Relaxed structures: Pa-3 ZnSe2(100) on P21/c TaON(11-1)

2 cells of ZnSe2(100) on 2 of TaON(11-1), with [010] along [101]; the film is strained by +4.7% and +0.5% in the plane and −2.3% along its normal. The learned potential PET-MAD placed the film on the substrate, for up to three pairs of terminations. DFT then relaxed up to 6 Å on each side of the interface, with the rest of the substrate held and the rest of the film rigid, and the same atoms of each slab alone.

The interface (48 N, 48 O, 64 Se, 48 Ta and 32 Zn atoms), relaxed in r2SCAN+rVV10:
240
Lattice="6.5438 0 0 -0.3362 12.6887 0 0 0 56" pbc="T T F"
O 4.089 2.143 6.815
O 0.649 8.487 6.815
N 1.186 1.317 7.113
N 4.29 7.661 7.113
N 5.754 4.385 7.157
N 2.314 10.729 7.157
O 5.665 0.135 7.572
Ta 5.869 2.36 7.582
O 2.225 6.479 7.572
Ta 2.429 8.705 7.582
Ta 4.271 5.789 7.825
Ta 0.831 12.133 7.825
O 2.901 4.214 7.864
O 6.005 10.558 7.864
Ta 0.931 5.063 8.129
Ta 4.035 11.407 8.129
Ta 2.66 2.187 8.16
Ta 5.764 8.532 8.16
N 3.007 0.143 8.595
N 6.111 6.487 8.595
N 0.81 3.153 8.832
N 3.914 9.498 8.832
O 4.774 2.341 9.181
O 1.334 8.686 9.181
O 3.967 6.031 9.756
O 0.528 12.375 9.756
N 1.282 5.365 10.146
N 4.386 11.709 10.146
N 2.562 2.02 10.331
N 5.666 8.365 10.331
Ta 5.969 6.264 10.636
Ta 2.529 12.609 10.636
O 5.7 4.272 10.846
O 2.26 10.617 10.846
Ta 1.175 3.397 10.876
Ta 4.279 9.741 10.876
Ta 4.399 2.723 11.103
Ta 0.959 9.067 11.103
O 6.407 1.862 11.188
O 2.967 8.206 11.188
Ta 2.67 6.247 11.375
Ta 5.774 12.591 11.375
N 3.019 4.136 11.631
N 6.123 10.48 11.631
N 4.255 0.787 11.859
N 0.815 7.132 11.859
O 1.554 0.071 12.19
O 4.658 6.415 12.19
O 0.877 3.72 12.863
O 3.981 10.065 12.863
N 4.733 3.007 13.197
N 1.293 9.351 13.197
N 2.523 6.002 13.427
N 5.626 12.346 13.427
Ta 2.867 3.895 13.684
Ta 5.971 10.239 13.684
O 2.597 1.918 13.915
O 5.701 8.262 13.915
Ta 4.587 1.079 13.958
Ta 1.147 7.424 13.958
Ta 1.284 0.358 14.16
O 6.378 5.863 14.203
Ta 4.388 6.702 14.16
O 2.938 12.207 14.203
Ta 6.108 3.886 14.434
Ta 2.668 10.23 14.434
N 6.453 1.779 14.691
N 3.013 8.124 14.691
N 4.243 4.774 14.921
N 0.803 11.119 14.921
O 1.554 4.061 15.255
O 4.658 10.405 15.255
O 4.317 1.366 15.928
O 0.877 7.71 15.928
N 1.629 0.652 16.262
N 4.733 6.997 16.262
N 5.963 3.648 16.492
N 2.523 9.992 16.492
Ta 6.307 1.541 16.749
Ta 2.867 7.885 16.749
Ta 4.587 5.069 17.023
O 2.597 5.908 16.98
Ta 1.147 11.414 17.023
O 5.701 12.252 16.98
Ta 1.284 4.348 17.225
Ta 4.388 10.692 17.225
O 3.274 3.509 17.268
O -0.166 9.853 17.268
Ta 3.004 1.532 17.498
Ta 6.108 7.876 17.498
N -0.091 5.769 17.755
N 3.013 12.114 17.755
N 1.139 2.42 17.986
N 4.243 8.765 17.986
O 4.994 1.707 18.32
O 1.554 8.051 18.32
O 4.317 5.356 18.992
O 0.877 11.701 18.992
N 1.622 4.641 19.32
N 4.73 11 19.323
N 2.856 1.292 19.56
N 5.959 7.624 19.552
Ta 6.309 5.531 19.804
Ta 2.862 11.87 19.806
O 6.02 3.567 20.04
Ta 4.58 9.052 20.046
O 2.569 9.91 19.993
Ta 1.475 2.711 20.106
Ta 4.705 2.025 20.3
O 3.265 7.492 20.312
Ta 1.264 8.348 20.305
O 0.169 1.162 20.351
Ta 2.989 5.516 20.553
Ta 6.129 11.848 20.559
N 3.317 3.411 20.848
N -0.111 9.75 20.822
N 4.596 0.072 21.046
N 1.132 6.387 21.068
O 4.987 5.741 21.401
O 1.581 12.075 21.423
O 4.222 9.407 21.953
O 1.156 3.042 22.081
N 1.614 8.576 22.34
N 5.042 2.307 22.391
N 2.844 5.279 22.598
N 5.973 11.594 22.586
Ta 4.922 0.326 23.029
Ta 3.18 3.22 22.99
Ta -0.242 9.557 22.957
Ta 1.506 6.687 23.121
O 2.971 1.19 23.283
Ta 4.696 5.976 23.316
O 6.077 7.514 23.308
Ta 1.268 12.311 23.396
O 0.168 5.188 23.535
Ta 3.097 9.418 23.546
Ta 6.418 3.1 23.646
O 3.313 11.614 23.598
N 0.113 1.002 23.948
N 3.28 7.421 23.958
N 1.248 10.377 24.031
N 4.603 4.141 24.089
O 4.871 9.672 24.286
O 1.86 3.252 24.478
Se 1.491 5.912 26.107
Se 1.516 12.04 26.231
Se 6.087 2.495 26.277
Zn 2.009 3.165 26.459
Se 6.232 8.765 26.503
Zn 5.853 12.571 27.223
Zn 5.856 6.338 27.284
Zn 1.854 9.489 27.358
Se 3.023 1.022 27.472
Se 4.796 4.081 27.537
Se 2.918 7.21 27.517
Se 4.768 10.328 27.555
Se 1.565 4.091 29.26
Se 6.385 0.951 29.418
Se 6.16 7.295 29.491
Se 1.427 10.519 29.504
Zn 2.403 0.411 30.018
Zn 5.637 3.588 30.002
Zn 2.148 6.535 29.975
Zn 5.297 9.857 30.052
Se 2.989 2.82 30.685
Se 2.84 9.079 30.745
Se 4.588 12.292 30.709
Se 4.747 5.896 30.777
Se 6.263 2.77 32.421
Se 1.516 5.922 32.429
Se 6.095 9.114 32.421
Se 1.348 12.267 32.429
Zn 5.638 0.263 33.104
Zn 2.288 3.436 33.103
Zn 5.47 6.607 33.104
Zn 2.12 9.78 33.103
Se 3.064 0.948 33.779
Se 4.851 4.1 33.789
Se 2.895 7.292 33.779
Se 4.683 10.445 33.789
Se 6.339 0.943 35.497
Se 1.583 4.098 35.489
Se 6.171 7.287 35.497
Se 1.415 10.442 35.489
Zn 2.375 0.261 36.173
Zn 5.568 3.431 36.171
Zn 2.207 6.606 36.173
Zn 5.4 9.775 36.171
Se 4.791 5.917 36.848
Se 4.623 12.262 36.848
Se 2.996 2.767 36.858
Se 2.828 9.112 36.858
Se 6.263 2.77 38.558
Se 1.516 5.922 38.566
Se 6.095 9.114 38.558
Se 1.348 12.267 38.566
Zn 5.638 0.263 39.241
Zn 2.288 3.436 39.24
Zn 5.47 6.607 39.241
Zn 2.12 9.78 39.24
Se 3.064 0.948 39.916
Se 4.851 4.1 39.925
Se 2.895 7.292 39.916
Se 4.683 10.445 39.925
Se 6.339 0.943 41.634
Se 1.583 4.098 41.626
Se 6.171 7.287 41.634
Se 1.415 10.442 41.626
Zn 2.375 0.261 42.31
Zn 5.568 3.431 42.307
Zn 2.207 6.606 42.31
Zn 5.4 9.775 42.307
Se 2.996 2.767 42.995
Se 4.791 5.917 42.984
Se 2.828 9.112 42.995
Se 4.623 12.262 42.984
Se 6.292 2.769 44.674
Se 1.5 5.91 44.688
Se 6.124 9.113 44.674
Se 1.332 12.254 44.688
Zn 5.711 0.311 45.43
Zn 2.236 3.481 45.442
Zn 5.543 6.656 45.43
Zn 2.068 9.825 45.442
Se 3.087 0.977 45.939
Se 2.919 7.322 45.939
Se 4.837 4.138 45.95
Se 4.669 10.482 45.95
Se 6.311 0.915 47.891
Se 1.609 4.037 47.911
Se 6.143 7.259 47.891
Se 1.441 10.381 47.911
Zn 2.81 0.085 48.205
Zn 5.176 3.253 48.211
Zn 2.642 6.429 48.205
Zn 5.008 9.598 48.211
Se 2.992 2.564 49.201
Se 4.824 5.747 49.18
Se 2.824 8.909 49.201
Se 4.656 12.092 49.18

The strained slab of Pa-3 ZnSe2(100) alone (64 Se and 32 Zn atoms), relaxed in r2SCAN+rVV10:
96
Lattice="6.5438 0 0 -0.3362 12.6887 0 0 0 36" pbc="T T F"
Se 6.224 2.548 6.476
Se 1.575 5.732 6.492
Se 6.055 8.893 6.477
Se 1.407 12.076 6.492
Zn 6.134 0.053 7.504
Zn 1.835 3.22 7.493
Zn 5.966 6.397 7.505
Zn 1.667 9.565 7.494
Se 3.013 0.917 7.817
Se 4.886 4.033 7.804
Se 2.846 7.261 7.817
Se 4.717 10.378 7.804
Se 1.54 4.114 9.745
Se 1.372 10.458 9.746
Se 6.364 0.956 9.762
Se 6.197 7.301 9.762
Zn 2.415 0.309 10.283
Zn 5.504 3.483 10.276
Zn 2.247 6.653 10.283
Zn 5.336 9.827 10.276
Se 3.01 2.761 11.025
Se 4.754 5.905 11.012
Se 2.842 9.105 11.025
Se 4.585 12.249 11.012
Se 6.255 2.757 12.713
Se 1.508 5.91 12.721
Se 6.087 9.102 12.713
Se 1.34 12.254 12.721
Zn 5.631 0.25 13.396
Zn 2.28 3.423 13.395
Zn 5.463 6.595 13.396
Zn 2.112 9.767 13.395
Se 3.056 0.935 14.07
Se 4.843 4.088 14.08
Se 2.888 7.279 14.07
Se 4.675 10.432 14.08
Se 6.331 0.93 15.789
Se 1.575 4.085 15.781
Se 6.163 7.274 15.789
Se 1.407 10.43 15.781
Zn 2.367 0.248 16.465
Zn 5.56 3.418 16.462
Zn 2.199 6.593 16.465
Zn 5.392 9.762 16.462
Se 2.988 2.755 17.15
Se 4.783 5.905 17.139
Se 2.82 9.099 17.15
Se 4.615 12.249 17.139
Se 6.255 2.757 18.849
Se 6.087 9.102 18.849
Se 1.508 5.91 18.858
Se 1.34 12.254 18.858
Zn 5.631 0.25 19.533
Zn 2.28 3.423 19.532
Zn 5.463 6.595 19.533
Zn 2.112 9.767 19.532
Se 3.056 0.935 20.207
Se 4.843 4.088 20.217
Se 2.888 7.279 20.207
Se 4.675 10.432 20.217
Se 6.331 0.93 21.925
Se 1.575 4.085 21.918
Se 6.163 7.274 21.925
Se 1.407 10.43 21.918
Zn 2.367 0.248 22.602
Zn 5.56 3.418 22.599
Zn 2.199 6.593 22.602
Zn 5.392 9.762 22.599
Se 2.988 2.755 23.286
Se 4.783 5.905 23.276
Se 2.82 9.099 23.286
Se 4.615 12.249 23.276
Se 6.284 2.756 24.966
Se 1.493 5.897 24.98
Se 6.116 9.101 24.966
Se 1.324 12.242 24.98
Zn 5.703 0.299 25.721
Zn 2.228 3.468 25.733
Zn 5.535 6.643 25.721
Zn 2.06 9.812 25.733
Se 3.079 0.965 26.23
Se 4.83 4.125 26.242
Se 2.911 7.309 26.23
Se 4.662 10.469 26.242
Se 6.304 0.902 28.183
Se 1.601 4.024 28.203
Se 6.136 7.247 28.183
Se 1.433 10.369 28.203
Zn 2.802 0.072 28.496
Zn 5.168 3.241 28.503
Zn 2.634 6.417 28.496
Zn 5 9.585 28.503
Se 2.984 2.551 29.492
Se 4.817 5.735 29.472
Se 2.816 8.896 29.492
Se 4.649 12.079 29.472
